Relaxed structures from a DFT study of these cases:
- tricarbonyl(1,3-cyclohexadiene)ruthenium adsorbed on a full inhibitor layer of butanethiol (bound by BuSH → C4H9S* + ½ H2; 5.6 per nm²) on bare TiN(100)
- the reaction Ru(chd)(CO)3 → C9H7O3Ru* + H* (by C-H scission, on the surface's metal atoms; Ru(chd)(CO)3 = tricarbonyl(1,3-cyclohexadiene)ruthenium) at a full inhibitor layer of butanethiol (bound by BuSH → C4H9S* + ½ H2; 5.6 per nm²) on bare TiN(100)
- the reaction [C4H9S]* + Ru(chd)(CO)3 → [C4H9S]Ru(chd)(CO)2* + CO (Ru(chd)(CO)3 = tricarbonyl(1,3-cyclohexadiene)ruthenium) at a full inhibitor layer of butanethiol (bound by BuSH → C4H9S* + ½ H2; 5.6 per nm²) on bare TiN(100)
- the reaction Ru(chd)(CO)3 → Ru(chd)(CO)2* + CO* (Ru(chd)(CO)3 = tricarbonyl(1,3-cyclohexadiene)ruthenium) at a full inhibitor layer of butanethiol (bound by BuSH → C4H9S* + ½ H2; 5.6 per nm²) on bare TiN(100)
- tricarbonyl(1,3-cyclohexadiene)ruthenium adsorbed on a full inhibitor layer of butanethiol (bound by BuSH → C4H9S* + ½ H2; 5.6 per nm²), less one molecule per cell, on bare TiN(100)
- the reaction Ru(chd)(CO)3 → Ru(chd)(CO)2* + CO* (Ru(chd)(CO)3 = tricarbonyl(1,3-cyclohexadiene)ruthenium) at a full inhibitor layer of butanethiol (bound by BuSH → C4H9S* + ½ H2; 5.6 per nm²), less one molecule per cell, on bare TiN(100)
- the reaction [C4H9S]* + Ru(chd)(CO)3 → [C4H9S]Ru(chd)(CO)2* + CO (Ru(chd)(CO)3 = tricarbonyl(1,3-cyclohexadiene)ruthenium) at a full inhibitor layer of butanethiol (bound by BuSH → C4H9S* + ½ H2; 5.6 per nm²), less one molecule per cell, on bare TiN(100)
- the reaction Ru(chd)(CO)3 → C9H7O3Ru* + H* (by C-H scission, on the surface's metal atoms; Ru(chd)(CO)3 = tricarbonyl(1,3-cyclohexadiene)ruthenium) at a full inhibitor layer of butanethiol (bound by BuSH → C4H9S* + ½ H2; 5.6 per nm²), less one molecule per cell, on bare TiN(100)

They can include metastable forms and reference structures, such as a clean host or a free molecule. Learned potentials proposed many of the starting structures, and made any amorphous part.

A slab (C44H89N80O2RuS9Ti80), relaxed in r2SCAN+rVV10 with the first 80 atoms held:
305
Lattice="13.3585 0 0 0 13.3585 0 0 0 32.5" pbc="T T F"
N 0 0 6
N 6.679 0 6
Ti 4.676 0.668 6
Ti 11.355 0.668 6
N 2.672 1.336 6
N 9.351 1.336 6
Ti 0.668 2.004 6
Ti 7.347 2.004 6
N 5.343 2.672 6
N 12.023 2.672 6
Ti 3.34 3.34 6
Ti 10.019 3.34 6
N 1.336 4.008 6
N 8.015 4.008 6
Ti 6.011 4.676 6
Ti 12.691 4.676 6
N 4.008 5.343 6
N 10.687 5.343 6
Ti 2.004 6.011 6
Ti 8.683 6.011 6
N 0 6.679 6
N 6.679 6.679 6
Ti 4.676 7.347 6
Ti 11.355 7.347 6
N 2.672 8.015 6
N 9.351 8.015 6
Ti 0.668 8.683 6
Ti 7.347 8.683 6
N 5.343 9.351 6
N 12.023 9.351 6
Ti 3.34 10.019 6
Ti 10.019 10.019 6
N 1.336 10.687 6
N 8.015 10.687 6
Ti 6.011 11.355 6
Ti 12.691 11.355 6
N 4.008 12.023 6
N 10.687 12.023 6
Ti 2.004 12.691 6
Ti 8.683 12.691 6
Ti 0 0 8.112
Ti 6.679 0 8.112
N 4.676 0.668 8.112
N 11.355 0.668 8.112
Ti 2.672 1.336 8.112
Ti 9.351 1.336 8.112
N 0.668 2.004 8.112
N 7.347 2.004 8.112
Ti 5.343 2.672 8.112
Ti 12.023 2.672 8.112
N 3.34 3.34 8.112
N 10.019 3.34 8.112
Ti 1.336 4.008 8.112
Ti 8.015 4.008 8.112
N 6.011 4.676 8.112
N 12.691 4.676 8.112
Ti 4.008 5.343 8.112
Ti 10.687 5.343 8.112
N 2.004 6.011 8.112
N 8.683 6.011 8.112
Ti 0 6.679 8.112
Ti 6.679 6.679 8.112
N 4.676 7.347 8.112
N 11.355 7.347 8.112
Ti 2.672 8.015 8.112
Ti 9.351 8.015 8.112
N 0.668 8.683 8.112
N 7.347 8.683 8.112
Ti 5.343 9.351 8.112
Ti 12.023 9.351 8.112
N 3.34 10.019 8.112
N 10.019 10.019 8.112
Ti 1.336 10.687 8.112
Ti 8.015 10.687 8.112
N 6.011 11.355 8.112
N 12.691 11.355 8.112
Ti 4.008 12.023 8.112
Ti 10.687 12.023 8.112
N 2.004 12.691 8.112
N 8.683 12.691 8.112
Ti 4.696 0.658 10.208
Ti 11.369 0.674 10.231
N 2.68 1.338 10.226
Ti 0.655 2.002 10.194
Ti 3.347 3.362 10.245
Ti 6.01 4.655 10.242
Ti 12.681 4.687 10.234
Ti 1.981 6.002 10.234
Ti 8.689 6.005 10.24
Ti 4.669 7.346 10.223
Ti 11.33 7.353 10.229
Ti 0.674 8.692 10.216
Ti 7.338 8.685 10.226
Ti 3.328 10.006 10.222
Ti 10.028 10.028 10.227
Ti 6.029 11.356 10.219
Ti 12.675 11.35 10.228
Ti 2.012 12.67 10.196
Ti 8.675 12.692 10.246
N 6.686 0.011 10.269
N 9.363 1.332 10.289
Ti 7.372 2.021 10.252
N 5.348 2.666 10.273
N 12.023 2.68 10.273
Ti 10.016 3.337 10.266
N 1.33 4.005 10.269
N 8.018 4.011 10.284
N 4 5.349 10.276
N 10.682 5.342 10.254
N 6.676 6.672 10.255
N 13.343 6.69 10.267
N 2.668 8.002 10.261
N 9.338 8.022 10.267
N 12.022 9.347 10.267
N 5.336 9.355 10.26
N 1.328 10.689 10.259
N 8.023 10.682 10.269
N 4.019 12.006 10.252
N 10.682 12.035 10.272
N 0.007 13.344 10.261
N 4.613 0.616 12.227
Ti 2.692 1.335 12.21
N 0.706 1.945 12.187
N 4.721 7.383 12.249
N 0.722 8.715 12.231
N 2.076 12.703 12.206
N 11.444 0.692 12.276
N 7.414 2.021 12.312
N 5.972 4.669 12.346
N 12.675 4.728 12.293
Ti 10.676 5.341 12.329
N 1.911 5.979 12.286
N 8.686 6.037 12.338
Ti 6.683 6.669 12.273
N 11.286 7.348 12.276
N 7.275 8.661 12.274
N 3.271 9.984 12.285
N 10.073 10.054 12.278
N 12.636 11.332 12.304
N 6.069 11.381 12.253
Ti 4.027 11.977 12.343
N 8.616 12.656 12.29
Ti 6.66 0.029 12.368
Ti 9.393 1.324 12.404
Ti 5.352 2.662 12.376
Ti 12.076 2.679 12.371
N 3.336 3.334 12.423
N 10.039 3.325 12.417
Ti 1.308 4.002 12.373
Ti 7.995 4.016 12.43
Ti 3.979 5.347 12.379
Ti 13.33 6.716 12.357
Ti 2.683 7.994 12.361
Ti 9.334 8.036 12.38
Ti 12.03 9.346 12.38
Ti 5.328 9.376 12.369
Ti 1.331 10.714 12.369
Ti 8.028 10.656 12.365
Ti 10.687 12.053 12.382
Ti 0.031 13.323 12.374
S 10.215 0.061 14.536
S 5.933 1.418 14.517
S 0.321 2.818 14.495
O 10.881 5.349 14.475
S 3.548 6.776 14.476
S 13.017 8.263 14.514
S 8.912 9.312 14.544
S 4.932 10.744 14.51
S 1.047 12.223 14.482
H 3.52 1.457 14.71
S 7.534 4.839 14.941
H 5.161 4.505 14.989
H 6.726 8.412 15.047
H 1.322 6.081 15.076
H 2.712 10.022 15.143
H 8.442 11.887 15.131
H 4.193 13.207 15.057
C 4.32 0.918 15.236
H 12.288 11.52 15.41
C 10.322 5.04 15.47
H 10.879 7.711 15.492
C 2.279 6.124 15.605
C 7.655 8.54 15.617
C 8.885 12.764 15.607
H 8.105 0.161 15.672
C 3.682 10.073 15.651
C 5.942 4.451 15.754
C 13.298 11.664 15.806
H 2.566 5.1 15.856
H 8.018 7.542 15.882
C 11.904 7.756 15.862
H 3.981 9.049 15.879
H 5.989 3.417 16.092
H 0.312 10.686 16.116
C 13.325 3.492 16.151
H 13.299 4.583 16.152
H 12.199 6.746 16.158
H 8.069 1.964 16.254
H 10.604 2.018 16.393
H 12.328 3.138 16.403
H 5.312 6.362 16.504
H 1.777 7.974 16.549
H 7.052 10.372 16.545
H 12.73 0.18 16.697
C 4.203 1.212 16.726
H 3.189 11.898 16.671
Ru 9.191 4.475 16.794
C 2.183 7.003 16.846
H 11.633 9.681 16.766
H 1.18 1.885 16.87
H 4.131 2.292 16.891
C 5.67 5.409 16.902
C 7.41 9.386 16.858
C 3.602 10.914 16.916
H 1.96 3.439 16.958
H 9.831 11.389 16.96
C 9.429 12.409 16.991
C 13.297 12.642 16.976
H 3.247 0.792 17.064
C 8.579 2.417 17.094
C 1.003 2.934 17.124
C 11.992 8.69 17.056
H 6.272 1.117 17.244
C 9.992 2.493 17.151
H 3.194 7.19 17.223
H 0.966 12.974 17.171
H 10.268 13.068 17.235
H 5.431 8.688 17.332
H 4.615 11.079 17.293
H 5.467 12.936 17.281
H 6.615 5.615 17.403
H 13.038 8.809 17.359
H 8.362 9.543 17.379
C 5.343 0.631 17.545
H 3.687 4.822 17.552
H 0.318 6.244 17.617
H 1.765 10.061 17.642
C 6.41 8.754 17.821
H 7.49 11.97 17.828
H 10.113 8.155 17.899
H 6.812 3.244 17.967
C 4.701 4.877 17.954
C 8.86 5.851 18.046
C 1.345 6.399 17.965
H 6.713 7.728 18.031
C 2.773 10.266 18.017
H 11.741 11.604 18.032
C 7.884 3.172 18.083
H 11.526 3.648 18.135
C 8.385 12.536 18.095
H 8.075 0.224 18.157
C 10.478 3.384 18.17
H 4.967 3.848 18.217
H 1.737 5.407 18.203
C 11.159 8.159 18.213
C 12.727 12.019 18.245
H 3.207 9.293 18.266
H 11.419 7.108 18.394
H 13.352 11.169 18.539
C 0.623 3.016 18.6
H 13.134 2.352 18.785
H 0.284 4.024 18.858
C 5.153 0.778 19.046
O 8.697 6.485 19
H 4.495 6.772 18.995
H 0.946 8.244 19.041
H 6.025 10.56 18.98
C 6.291 9.51 19.137
H 2.272 12.107 19.05
H 11.933 0.458 19.153
C 4.724 5.727 19.218
C 1.327 7.24 19.235
H 2.138 1.611 19.252
H 5.069 1.83 19.337
C 2.697 11.123 19.271
H 4.245 0.274 19.383
H 2.636 3.294 19.364
H 11.034 9.996 19.363
H 9.164 11.023 19.439
C 12.621 13.002 19.399
C 1.787 2.617 19.497
C 8.374 3.158 19.514
C 11.297 8.947 19.507
C 8.898 12.082 19.452
H 0.233 0.09 19.632
H 5.995 0.35 19.594
C 9.9 3.317 19.566
H 5.717 5.707 19.675
H 2.33 7.346 19.652
H 7.238 9.489 19.68
H 3.691 11.279 19.697
H 9.789 12.645 19.743
H 5.528 9.068 19.782
H 12.321 8.917 19.886
H 8.065 2.215 19.983
H 4.002 5.375 19.958
H 0.693 6.785 19.999
H 2.073 10.658 20.039
H 10.362 2.481 20.108
H 7.883 3.955 20.077
H 10.174 4.224 20.11
H 8.145 12.22 20.231
H 10.641 8.541 20.28
H 12.252 12.516 20.305
H 1.509 2.627 20.552
